Relaxed structures from a DFT study of interstitial O in amorphous In-Ga-Zn oxide (In:Ga:Zn = 3:2:1)

They can include metastable forms and reference structures, such as a clean host or a free molecule. Learned potentials proposed many of the starting structures, and made any amorphous part.

A periodic cell (Ga24In36O103Zn12), relaxed in r2SCAN:
175
Lattice="13.0751 0 0 0 13.0751 0 0 0 13.0751" pbc="T T T"
O 6.482 3.016 0.077
O 11.705 0.401 0.412
In 7.826 7.446 0.38
In 8.173 1.928 0.595
In 12.219 2.381 0.674
Zn 2.32 2.822 0.74
Zn 12.58 7.416 0.733
O 1.113 1.199 0.814
O 4.198 6.086 0.832
In 9.381 4.743 0.875
O 6.019 8.603 0.908
O 1.033 11.587 0.919
O 0.479 3.873 1.115
O 10.725 11.144 1.13
In 7.098 12.14 1.067
O 7.422 5.532 1.202
In 5.614 4.477 1.331
O 3.196 9.1 1.311
O 3.518 13.011 1.494
Ga 4.504 7.752 1.587
In 12.594 10.272 1.59
Ga 9.611 9.655 1.718
O 9.053 0.452 1.795
O 11.178 8.416 1.805
O 6.562 0.86 2.04
O 3.967 3.16 2.052
Ga 1.713 12.968 2.133
Zn 4.68 1.258 2.257
O 0.588 6.848 2.261
O 7.999 10.803 2.289
O 10.917 5.083 2.378
O 8.546 8.099 2.391
In 10.932 12.932 2.399
O 8.599 3.196 2.487
Ga 3.376 10.362 2.727
In 0.03 4.924 2.795
O 11.739 2.095 2.878
In 6.772 9.15 2.992
O 5.181 10.668 2.971
O 12.855 12.635 3.134
In 10.255 7.002 3.18
O 5.353 7.589 3.267
Zn 10.358 3.467 3.423
O 1.669 1.321 3.482
O 5.659 4.705 3.504
O 2.325 11.682 3.466
In 8.148 1.115 3.588
O 0.018 9.769 3.596
O 10.11 10.105 3.649
O 1.858 4.403 3.687
Ga 3.688 4.147 3.825
Zn 7.63 4.43 3.763
In 1.17 7.951 3.812
O 2.928 9.038 3.974
Ga 12.966 1.351 4.105
Zn 8.676 11.311 4.147
O 4.639 0.543 4.248
O 8.955 5.754 4.264
O 9.856 12.937 4.283
Ga 5.402 6.328 4.623
Ga 11.472 9.489 4.632
Ga 2.944 1.165 4.743
In 5.542 11.683 4.729
O 11.498 7.674 4.818
In 0.663 11.542 4.814
O 7.43 2.612 4.899
O 12.37 5.01 4.943
O 7.244 10.041 4.896
O 7.242 12.831 5.046
O 3.762 5.677 5.066
O 3.72 2.815 5.174
O 10.247 2.84 5.245
Zn 1.341 4.258 5.478
O 0.231 2.597 5.589
O 12.643 0.186 5.652
In 5.597 1.893 5.656
O 1.365 7.479 5.768
Ga 3.024 9.441 5.752
Ga 11.732 3.578 6.003
O 6.625 6.338 5.955
O 11.939 10.664 5.979
O 4.248 10.899 6.125
O 2.229 0.294 6.175
In 8.749 6.406 6.227
In 10.724 12.628 6.219
O 1.594 10.421 6.348
Ga 8.677 2.683 6.372
In 12.585 6.596 6.429
O 4.077 8.24 6.611
Ga 8.081 9.813 6.559
O 9.1 8.379 6.818
O 8.6 4.402 6.928
O 9.197 11.294 6.935
Zn 0.661 1.176 6.998
In 2.973 6.446 6.991
O 9.193 1.021 7.058
O 5.447 0.283 7.154
O 1.182 5.152 7.159
O 5.934 3.166 7.335
In 7.515 12.666 7.256
O 10.612 6.314 7.47
In 3.388 12.343 7.539
Zn 6.359 5.209 7.607
O 6.79 10.608 7.617
O 7.122 2.29 7.702
In 0.06 10.05 7.727
O 11.654 3.806 7.791
In 5.061 9.566 7.883
O 4.479 5.396 8.07
O 12.82 7.946 8.062
O 11.115 12.88 8.328
In 10.582 8.098 8.569
In 9.719 4.656 8.684
O 0.52 1.762 8.787
In 0.442 3.929 8.784
O 7.764 5.969 8.793
O 0.937 11.731 8.805
O 11.405 10.029 8.915
O 3.611 10.724 8.86
Zn 9.925 11.294 8.948
O 3.476 0.698 9.05
Ga 9.764 1.028 9.04
In 5.397 1.514 8.951
O 2.634 7.352 8.966
O 5.641 8.052 9.184
O 8.356 12.768 9.299
O 9.442 2.735 9.491
O 2.444 3.632 9.451
Ga 4.042 4.506 9.594
Ga 7.327 7.434 9.745
O 8.846 8.54 9.695
In 12.644 0.095 9.809
In 0.788 7.298 9.965
Ga 2.137 10.9 9.972
O 5.214 3.209 10.104
Ga 4.101 7.481 10.059
O 0.278 5.327 10.295
In 2.341 1.822 10.382
O 1.028 9.415 10.386
O 10.372 4.95 10.587
O 11.578 7.771 10.608
O 10.762 0.817 10.716
O 5.926 0.569 10.773
O 4.24 5.83 10.92
O 7.104 10.657 10.891
Ga 7.315 12.488 10.857
O 9.969 10.796 10.961
Zn 10.647 2.973 11.084
In 12.037 9.79 11.072
O 1.126 0.412 11.191
Ga 8.598 9.56 11.25
O 7.07 7.947 11.521
O 3.995 8.692 11.46
Ga 10.936 6.319 11.584
O 12.374 11.757 11.567
O 12.536 3.03 11.739
O 2.718 11.164 11.698
Zn 5.395 2.298 11.79
O 1.805 7.135 12.035
Ga 0.388 4.607 12.101
In 5.7 9.611 12.091
O 3.579 1.652 12.153
In 10.363 12.437 12.241
O 2.241 4.252 12.375
Ga 3.083 5.873 12.391
O 8.229 13.007 12.438
In 2.131 9.2 12.464
In 3.824 12.697 12.544
O 12.267 5.866 12.774
Ga 0.383 12.845 12.758
O 9.61 6.487 12.871
O 0.021 9.143 12.971
O 5.523 11.537 12.953
O 9.947 2.946 13.05
O 8.787 9.351 13.072

A periodic cell (Ga24In36O103Zn12), relaxed in HSE06:
175
Lattice="13.0751 0 0 0 13.0751 0 0 0 13.0751" pbc="T T T"
O 6.453 2.993 0.115
O 11.697 0.409 0.402
In 7.829 7.437 0.368
In 8.161 1.942 0.625
In 12.21 2.382 0.688
O 1.109 1.22 0.824
O 4.202 6.085 0.834
Zn 12.58 7.421 0.754
Zn 2.219 2.927 0.915
In 9.375 4.751 0.892
O 6.02 8.594 0.898
O 1.018 11.612 0.91
In 7.109 12.142 1.043
O 10.726 11.146 1.147
O 0.417 3.869 1.216
O 7.414 5.525 1.174
In 5.611 4.483 1.337
O 3.195 9.092 1.308
O 3.508 13.019 1.507
Ga 4.508 7.752 1.58
In 12.592 10.286 1.569
Ga 9.608 9.644 1.713
O 9.052 0.474 1.807
O 11.164 8.41 1.81
O 6.564 0.836 2.041
O 3.953 3.18 2.08
Ga 1.702 12.97 2.131
Zn 4.682 1.267 2.249
O 0.578 6.862 2.297
O 7.984 10.801 2.267
O 10.888 5.095 2.406
O 8.529 8.092 2.373
In 10.929 12.941 2.391
O 8.591 3.203 2.499
Ga 3.363 10.341 2.73
O 11.721 2.058 2.879
In 0.008 4.964 2.854
In 6.771 9.146 2.975
O 5.162 10.647 2.974
O 12.846 12.632 3.126
In 10.228 7.015 3.194
O 5.35 7.594 3.259
Zn 10.36 3.438 3.417
O 1.667 1.304 3.496
O 5.665 4.712 3.501
O 2.305 11.663 3.45
In 8.143 1.089 3.595
O 13.069 9.77 3.571
O 1.855 4.413 3.7
O 10.073 10.063 3.652
Ga 3.681 4.166 3.846
Zn 7.639 4.438 3.771
In 1.148 7.974 3.838
O 2.911 9.037 3.99
Ga 12.96 1.337 4.104
Zn 8.666 11.297 4.136
O 4.655 0.555 4.261
O 8.92 5.801 4.283
O 9.869 12.923 4.274
Ga 5.406 6.333 4.612
Ga 11.456 9.481 4.615
Ga 2.953 1.162 4.744
In 5.547 11.685 4.695
O 11.495 7.672 4.813
In 0.642 11.523 4.785
O 7.435 2.577 4.904
O 7.227 10.007 4.88
O 12.363 5.001 4.967
O 7.269 12.771 5.01
O 3.776 5.685 5.078
O 3.723 2.815 5.17
O 10.257 2.817 5.245
Zn 1.329 4.247 5.491
O 12.655 0.162 5.642
O 0.218 2.581 5.583
In 5.591 1.929 5.656
Ga 3.043 9.498 5.749
O 1.333 7.414 5.757
Ga 11.728 3.562 6.013
O 6.611 6.343 5.958
O 11.926 10.655 5.959
O 4.26 10.938 6.112
O 2.276 0.306 6.196
In 10.726 12.617 6.201
In 8.728 6.403 6.255
O 1.556 10.396 6.305
Ga 8.681 2.68 6.372
In 12.567 6.589 6.442
Ga 8.068 9.795 6.535
O 4.041 8.28 6.637
O 9.073 8.364 6.842
O 8.695 4.401 6.908
O 9.195 11.275 6.895
O 9.171 1.008 7.049
Zn 0.679 1.155 6.984
In 2.951 6.47 6.993
O 5.527 0.328 7.144
O 1.197 5.136 7.175
In 7.541 12.634 7.23
O 5.968 3.22 7.294
O 10.62 6.332 7.486
In 3.488 12.392 7.528
Zn 6.296 5.268 7.621
O 6.78 10.593 7.595
O 7.121 2.395 7.715
In 0.042 10.049 7.703
O 11.687 3.82 7.794
In 5.058 9.564 7.907
O 4.425 5.409 8.09
O 12.825 7.955 8.059
O 11.126 12.886 8.298
In 10.58 8.097 8.582
In 9.754 4.647 8.674
O 0.538 1.748 8.772
In 0.473 3.911 8.78
O 7.752 5.98 8.764
O 3.609 10.756 8.834
O 0.902 11.698 8.818
In 5.476 1.558 8.946
O 11.401 10.018 8.903
Zn 9.943 11.295 8.937
O 3.554 0.748 9
Ga 9.778 1.017 9.025
O 2.627 7.365 8.974
O 5.632 8.045 9.19
O 8.402 12.728 9.275
O 9.476 2.726 9.472
O 2.433 3.615 9.531
Ga 4.024 4.501 9.609
Ga 7.327 7.431 9.744
O 8.854 8.518 9.717
In 12.647 0.095 9.795
In 0.785 7.297 9.954
Ga 2.131 10.88 9.951
O 5.233 3.237 10.097
Ga 4.089 7.475 10.073
O 0.285 5.325 10.275
In 2.39 1.767 10.369
O 1.032 9.401 10.393
O 10.362 4.968 10.577
O 11.58 7.779 10.612
O 6.062 0.62 10.711
O 10.771 0.796 10.695
Ga 7.371 12.476 10.844
O 4.211 5.826 10.933
O 7.126 10.652 10.902
O 9.993 10.783 10.97
Zn 10.618 2.984 11.097
In 12.056 9.793 11.062
O 1.097 0.443 11.184
Ga 8.619 9.556 11.253
O 7.063 7.931 11.52
O 4.008 8.715 11.451
Ga 10.931 6.326 11.585
O 12.38 11.755 11.568
O 2.695 11.156 11.683
Zn 5.43 2.275 11.767
O 12.493 3.06 11.784
O 1.82 7.144 12.019
O 3.651 1.544 12.064
Ga 0.369 4.623 12.07
In 5.721 9.6 12.089
In 10.381 12.435 12.225
Ga 3.067 5.869 12.409
O 8.257 12.984 12.445
O 2.189 4.274 12.463
In 2.135 9.193 12.451
In 3.8 12.645 12.584
O 12.277 5.888 12.759
Ga 0.376 12.87 12.752
O 9.607 6.471 12.87
O 5.531 11.532 12.94
O 0.034 9.147 12.979
O 9.904 2.96 13.059
O 8.795 9.329 13.066

A periodic cell (Ga24In36O103Zn12, charge -1, net moment 1 μB), relaxed in r2SCAN:
175
Lattice="13.0751 0 0 0 13.0751 0 0 0 13.0751" pbc="T T T"
O 6.5 3.125 0.066
O 5.393 11.266 0.142
O 11.693 0.385 0.372
In 7.835 7.421 0.407
In 8.124 1.893 0.541
In 12.219 2.357 0.646
Zn 2.336 2.782 0.608
Zn 12.599 7.454 0.727
O 1.076 1.193 0.781
In 9.375 4.698 0.881
O 4.176 6.101 0.856
O 1.052 11.585 0.874
O 6.036 8.522 0.954
In 7.065 12.105 0.981
O 0.445 3.875 1.082
O 10.725 11.136 1.095
In 5.6 4.513 1.339
O 3.2 9.088 1.307
O 3.525 0.001 1.431
O 7.448 5.542 1.363
Ga 4.497 7.745 1.641
In 12.595 10.308 1.582
Ga 9.609 9.666 1.702
O 9.063 0.478 1.793
O 11.18 8.419 1.802
O 6.56 0.863 1.939
O 3.948 3.216 2.033
Ga 1.741 12.977 2.073
Zn 4.685 1.324 2.179
O 7.994 10.804 2.25
O 0.579 6.852 2.255
O 10.897 5.077 2.394
O 8.565 8.113 2.403
In 10.917 12.909 2.371
O 8.62 3.21 2.461
Ga 3.39 10.347 2.71
In 13.07 4.926 2.763
O 11.746 2.089 2.851
In 6.772 9.159 3.015
O 5.171 10.657 3.051
O 12.85 12.608 3.089
In 10.254 7.009 3.19
O 5.346 7.588 3.317
O 1.657 1.314 3.444
Zn 10.361 3.416 3.413
O 2.359 11.7 3.424
In 8.109 1.09 3.541
O 5.644 4.697 3.529
Zn 7.653 4.551 3.605
O 0.03 9.776 3.578
O 10.142 10.171 3.621
O 1.811 4.463 3.67
Ga 3.632 4.194 3.772
In 1.145 7.938 3.826
O 2.906 9.029 3.955
O 4.651 0.717 4.138
Ga 12.96 1.333 4.068
Zn 8.641 11.309 4.12
O 8.954 5.794 4.308
O 9.878 12.971 4.286
Ga 11.479 9.505 4.603
Ga 2.938 1.201 4.704
Ga 5.397 6.317 4.66
In 5.435 11.859 4.699
O 7.436 2.602 4.83
O 11.527 7.692 4.8
In 0.694 11.543 4.773
O 7.325 9.945 4.894
O 7.3 12.705 4.924
O 12.337 5.003 4.961
O 3.739 5.686 5.062
O 10.277 2.785 5.246
O 3.593 2.897 5.169
Zn 1.342 4.249 5.473
O 12.666 0.166 5.61
In 5.528 2.157 5.619
O 0.23 2.587 5.557
Ga 3.048 9.452 5.724
O 1.353 7.433 5.77
Ga 11.743 3.562 6.017
O 6.602 6.272 6.003
O 11.926 10.662 5.973
O 2.26 0.284 6.132
O 4.249 10.906 6.096
In 10.735 12.572 6.166
Ga 8.672 2.707 6.257
In 8.705 6.401 6.287
O 1.569 10.374 6.287
In 12.571 6.59 6.431
O 4.063 8.236 6.608
Ga 8.112 9.799 6.55
O 5.366 0.357 6.807
Zn 0.681 1.162 6.947
O 8.619 4.357 6.94
O 9.142 8.376 6.851
In 2.973 6.43 7.002
O 9.169 11.338 6.968
O 8.882 1.117 7.166
O 1.173 5.129 7.164
In 7.389 12.614 7.191
O 6.186 3.047 7.348
O 10.613 6.297 7.489
In 3.501 12.422 7.506
Zn 6.363 5.033 7.613
O 6.794 10.552 7.596
In 0.075 10.043 7.707
O 11.643 3.741 7.815
In 5.049 9.563 7.875
O 4.489 5.388 8.101
O 12.809 7.949 8.063
O 11.108 13.01 8.216
In 10.577 8.102 8.584
O 0.594 1.77 8.729
In 9.726 4.645 8.688
In 5.457 1.719 8.775
In 0.452 3.927 8.799
O 7.775 5.973 8.755
O 3.605 10.77 8.811
O 0.928 11.752 8.757
O 11.412 10.051 8.889
Zn 9.985 11.317 8.935
O 3.624 0.759 9.04
Ga 9.759 1.103 9.005
O 2.632 7.35 8.963
O 6.673 0.071 9.107
O 5.642 8.061 9.185
O 9.324 2.762 9.544
O 2.462 3.647 9.463
Ga 4.049 4.527 9.641
O 8.741 12.69 9.637
In 12.67 0.134 9.738
Ga 7.32 7.417 9.748
O 8.828 8.542 9.722
Ga 2.14 10.947 9.94
In 0.789 7.32 9.972
Ga 4.101 7.492 10.054
O 5.231 3.219 10.163
O 0.282 5.346 10.292
In 2.399 1.819 10.363
O 1.031 9.45 10.351
O 10.414 4.953 10.572
O 11.572 7.784 10.607
O 10.859 0.907 10.656
O 4.239 5.86 10.95
Ga 7.155 12.55 10.856
O 7.093 10.687 10.99
O 10.04 10.74 11.008
O 1.136 0.433 11.13
Zn 10.636 2.99 11.084
In 12.052 9.807 11.08
Ga 8.601 9.597 11.257
O 3.981 8.722 11.43
O 7.031 7.866 11.537
O 12.387 11.796 11.5
O 5.733 0.429 11.577
Ga 10.926 6.331 11.585
O 12.53 3.054 11.719
O 2.726 11.23 11.66
Zn 5.306 2.337 11.878
O 1.795 7.201 12.038
Ga 0.368 4.628 12.111
In 5.715 9.531 12.132
In 10.355 12.493 12.15
O 3.456 1.762 12.218
O 2.215 4.328 12.375
Ga 3.06 5.933 12.408
O 8.252 13.018 12.426
In 2.148 9.276 12.451
In 3.978 12.71 12.504
Ga 0.405 12.845 12.698
O 12.258 5.903 12.774
O 9.566 6.421 12.843
O 9.919 2.918 13.019
O 0.029 9.177 12.958
O 8.785 9.303 13.063

A periodic cell (Ga24In36O103Zn12, charge -1, net moment 1 μB), relaxed in HSE06:
175
Lattice="13.0751 0 0 0 13.0751 0 0 0 13.0751" pbc="T T T"
O 6.473 3.1 0.1
O 5.41 11.259 0.118
O 11.685 0.391 0.369
In 7.843 7.413 0.394
In 8.117 1.909 0.59
Zn 2.341 2.773 0.593
In 12.232 2.348 0.656
Zn 12.625 7.464 0.733
O 1.076 1.198 0.783
O 4.187 6.1 0.844
In 9.405 4.702 0.886
O 1.039 11.605 0.872
O 6.047 8.512 0.953
In 7.06 12.096 0.979
O 0.407 3.883 1.106
O 10.727 11.14 1.113
In 5.584 4.512 1.334
O 3.208 9.075 1.304
O 3.53 0.014 1.413
O 7.449 5.535 1.375
Ga 4.509 7.74 1.634
In 12.594 10.319 1.564
Ga 9.613 9.657 1.69
O 9.078 0.528 1.836
O 11.184 8.418 1.789
O 6.569 0.832 1.954
O 3.956 3.219 2.044
Ga 1.755 12.973 2.063
Zn 4.694 1.322 2.189
O 7.99 10.797 2.232
O 0.574 6.86 2.285
O 10.894 5.092 2.416
O 8.566 8.104 2.371
In 10.914 12.913 2.371
O 8.617 3.258 2.462
Ga 3.385 10.314 2.716
In -0.001 4.939 2.776
O 11.744 2.068 2.855
In 6.785 9.144 3.004
O 5.164 10.628 3.054
O 12.832 12.602 3.092
In 10.269 7.036 3.189
O 5.345 7.593 3.314
Zn 10.354 3.391 3.406
O 2.352 11.677 3.401
O 1.66 1.278 3.459
O 5.646 4.726 3.51
Zn 7.672 4.726 3.451
In 8.094 1.04 3.573
O 0.02 9.78 3.557
O 10.127 10.121 3.614
O 1.813 4.457 3.673
Ga 3.632 4.202 3.775
In 1.121 7.949 3.853
O 2.885 9.022 3.973
O 4.651 0.705 4.15
Ga 12.961 1.318 4.069
Zn 8.642 11.265 4.115
O 8.945 5.883 4.312
O 9.878 12.928 4.299
Ga 11.481 9.502 4.588
Ga 2.946 1.207 4.712
Ga 5.39 6.321 4.657
In 0.686 11.533 4.742
In 5.413 11.855 4.668
O 11.552 7.696 4.794
O 7.438 2.515 4.855
O 7.357 9.881 4.879
O 7.286 12.639 4.918
O 12.352 5.001 4.977
O 3.741 5.688 5.071
O 3.626 2.893 5.15
O 10.283 2.786 5.25
Zn 1.321 4.26 5.472
O 12.683 0.143 5.607
In 5.536 2.165 5.632
O 0.222 2.576 5.55
Ga 3.045 9.486 5.729
O 1.336 7.399 5.77
Ga 11.746 3.559 6.02
O 6.59 6.28 6.002
O 11.909 10.651 5.963
O 4.238 10.936 6.081
O 2.302 0.316 6.163
Ga 8.675 2.709 6.249
In 10.748 12.544 6.161
In 8.684 6.406 6.302
O 1.532 10.364 6.258
In 12.563 6.588 6.446
O 4.028 8.269 6.635
Ga 8.098 9.787 6.551
O 5.4 0.382 6.825
Zn 0.694 1.158 6.939
O 8.649 4.362 6.929
O 9.108 8.365 6.902
In 2.965 6.442 7.009
O 9.156 11.331 6.97
O 8.86 1.125 7.179
O 1.187 5.125 7.175
In 7.392 12.61 7.166
O 6.171 3.066 7.353
O 10.614 6.316 7.493
In 3.559 12.454 7.505
Zn 6.34 5.054 7.618
O 6.763 10.555 7.56
In 0.055 10.042 7.693
O 11.669 3.766 7.811
In 5.039 9.562 7.896
O 4.464 5.393 8.111
O 12.813 7.956 8.066
O 11.094 13.008 8.201
In 10.57 8.101 8.6
O 0.593 1.768 8.724
In 9.742 4.649 8.676
In 5.506 1.725 8.781
In 0.471 3.928 8.799
O 7.766 5.977 8.751
O 3.593 10.791 8.787
O 0.889 11.726 8.774
O 11.403 10.04 8.883
Zn 9.982 11.326 8.913
O 3.674 0.771 9.041
Ga 9.758 1.111 8.995
O 2.63 7.35 8.975
O 6.716 0.057 9.107
O 5.638 8.065 9.194
O 9.349 2.774 9.527
O 2.461 3.628 9.495
Ga 4.044 4.515 9.643
In 12.664 0.141 9.732
O 8.714 12.722 9.656
Ga 7.316 7.406 9.765
O 8.833 8.516 9.765
Ga 2.134 10.941 9.928
In 0.792 7.318 9.971
Ga 4.099 7.485 10.064
O 5.243 3.219 10.159
In 2.415 1.787 10.344
O 0.298 5.345 10.289
O 1.04 9.442 10.364
O 10.863 0.895 10.634
O 10.412 4.982 10.552
O 11.574 7.802 10.613
O 4.221 5.85 10.95
Ga 7.156 12.537 10.886
O 7.106 10.675 10.999
O 10.055 10.765 10.998
O 1.114 0.456 11.124
Zn 10.612 3.009 11.095
In 12.068 9.82 11.066
Ga 8.633 9.618 11.256
O 3.993 8.736 11.423
O 12.389 11.799 11.503
O 5.732 0.416 11.571
Ga 10.922 6.345 11.58
O 6.992 7.814 11.552
O 2.725 11.238 11.646
O 12.496 3.071 11.751
Zn 5.311 2.327 11.869
O 1.811 7.21 12.032
Ga 0.349 4.633 12.113
In 5.733 9.509 12.134
In 10.362 12.515 12.131
O 3.456 1.745 12.198
O 2.188 4.342 12.411
Ga 3.053 5.93 12.41
In 2.16 9.275 12.438
In 3.987 12.698 12.5
O 8.258 13.008 12.458
Ga 0.4 12.854 12.693
O 12.262 5.93 12.76
O 9.557 6.401 12.836
O 9.877 2.925 13.017
O 0.05 9.192 12.96
O 8.798 9.285 13.045

A periodic cell (Ga24In36O103Zn12, charge -1, net moment 1 μB), relaxed in HSE06:
175
Lattice="13.0751 0 0 0 13.0751 0 0 0 13.0751" pbc="T T T"
O 6.496 3.117 0.076
O 8.655 9.291 0.068
O 11.598 0.39 0.247
O 5.432 11.256 0.158
In 7.798 7.391 0.41
In 8.141 1.945 0.582
Zn 2.36 2.746 0.591
O 1.021 1.215 0.742
In 12.208 2.351 0.654
Zn 12.569 7.468 0.765
O 0.965 11.637 0.784
In 9.43 4.738 0.905
O 4.182 6.084 0.864
In 7.128 12.106 0.922
O 6.004 8.492 0.96
O 0.376 3.904 1.107
In 5.578 4.486 1.335
O 3.183 9.069 1.305
O 10.715 11.091 1.316
O 3.481 0.017 1.379
O 7.445 5.525 1.386
In 12.596 10.333 1.576
Ga 4.475 7.729 1.655
Ga 9.567 9.624 1.744
O 9.073 0.564 1.832
O 11.132 8.385 1.816
O 6.573 0.828 1.926
O 3.962 3.186 2.043
Ga 1.699 12.97 2.009
Zn 4.694 1.261 2.179
O 0.563 6.881 2.292
O 7.97 10.82 2.274
In 10.914 12.943 2.313
O 8.502 8.061 2.406
O 8.621 3.294 2.457
O 10.884 5.125 2.453
Ga 3.358 10.3 2.725
O 11.728 2.076 2.826
In 13.071 4.96 2.78
In 6.748 9.148 3.004
O 12.842 12.639 3.043
O 5.126 10.604 3.074
In 10.245 7.073 3.266
O 5.306 7.586 3.338
O 2.3 11.668 3.341
O 1.668 1.291 3.411
Zn 10.344 3.4 3.405
Zn 7.676 4.779 3.436
O 5.645 4.718 3.504
In 8.064 1.013 3.558
O 13.037 9.829 3.578
O 1.815 4.456 3.661
Ga 3.631 4.158 3.771
O 9.956 9.891 3.786
In 1.017 7.971 3.893
Ga 12.971 1.333 4.023
O 2.817 9.009 3.962
O 4.675 0.632 4.129
Zn 8.632 11.263 4.132
O 9.887 12.884 4.261
O 8.95 5.885 4.38
Ga 2.967 1.141 4.648
Ga 11.457 9.522 4.649
Ga 5.363 6.297 4.661
In 0.699 11.563 4.739
In 5.464 11.772 4.719
O 11.67 7.708 4.802
O 7.45 2.483 4.865
O 7.214 9.937 4.916
O 12.36 5.019 5.002
O 7.302 12.658 4.96
O 3.628 2.829 5.121
O 3.741 5.618 5.107
O 10.3 2.787 5.249
O 0.225 2.596 5.511
Zn 1.333 4.282 5.463
O 12.674 0.165 5.56
In 5.535 2.105 5.621
Ga 3.011 9.424 5.725
O 1.375 7.396 5.792
Ga 11.76 3.566 6.022
O 6.566 6.243 6.008
O 11.89 10.682 6.003
O 2.274 0.24 6.081
O 4.209 10.883 6.09
In 10.743 12.578 6.134
Ga 8.695 2.69 6.234
O 1.504 10.333 6.235
In 8.633 6.415 6.365
In 12.595 6.596 6.472
Ga 8.076 9.812 6.538
O 4.04 8.233 6.62
O 5.357 0.323 6.801
Zn 0.729 1.187 6.86
O 9.095 8.392 6.896
O 8.652 4.317 6.982
In 2.981 6.424 7.027
O 9.142 11.358 6.96
O 8.928 1.116 7.192
O 1.185 5.119 7.186
In 7.36 12.629 7.214
O 6.143 3.035 7.339
O 10.613 6.34 7.504
In 3.507 12.419 7.488
Zn 6.321 5.012 7.606
O 6.77 10.565 7.605
In 0.053 10.059 7.703
O 11.656 3.764 7.826
In 5.037 9.555 7.865
O 4.476 5.393 8.138
O 12.809 7.978 8.074
O 11.167 13.008 8.165
O 0.639 1.807 8.636
In 9.8 4.686 8.646
In 10.572 8.122 8.619
O 7.799 6.017 8.709
O 0.969 11.723 8.727
In 5.465 1.691 8.778
In 0.489 3.936 8.817
O 3.617 10.775 8.797
Zn 9.992 11.286 8.827
O 11.403 10.052 8.928
O 3.615 0.769 8.994
Ga 9.75 0.995 8.969
O 2.634 7.351 8.99
O 6.853 0.253 9.094
O 5.642 8.065 9.177
O 2.464 3.659 9.533
In 12.76 0.181 9.612
O 9.287 2.703 9.564
Ga 4.06 4.523 9.672
Ga 7.325 7.439 9.749
O 8.844 8.546 9.784
Ga 2.165 10.927 9.932
O 9.074 12.577 9.914
In 0.793 7.321 9.985
Ga 4.112 7.499 10.073
O 5.224 3.195 10.162
O 0.281 5.35 10.309
In 2.475 1.816 10.369
O 1.037 9.453 10.38
O 10.971 1.203 10.505
O 10.417 4.913 10.551
O 11.588 7.765 10.595
Ga 7.235 12.585 10.767
O 4.243 5.865 10.966
O 7.16 10.713 11.025
O 1.134 0.499 11.082
Zn 10.717 3.061 11.111
In 12.091 9.828 11.114
Ga 8.645 9.602 11.329
O 10.171 10.581 11.337
O 12.345 11.918 11.31
O 4.011 8.753 11.426
O 5.74 0.373 11.522
O 6.994 7.822 11.541
Ga 10.923 6.33 11.566
O 2.728 11.235 11.651
O 12.555 3.095 11.765
Zn 5.36 2.279 11.861
In 10.301 12.608 11.857
O 1.82 7.207 12.033
In 5.76 9.531 12.144
O 3.491 1.743 12.216
Ga 0.377 4.658 12.165
O 8.263 0.032 12.431
O 2.207 4.346 12.44
Ga 3.071 5.934 12.421
In 2.172 9.271 12.447
In 4.021 12.677 12.494
Ga 0.335 12.899 12.613
O 12.238 5.933 12.773
O 9.516 6.391 12.77
O 9.924 2.967 13.017
O 0.042 9.19 12.976
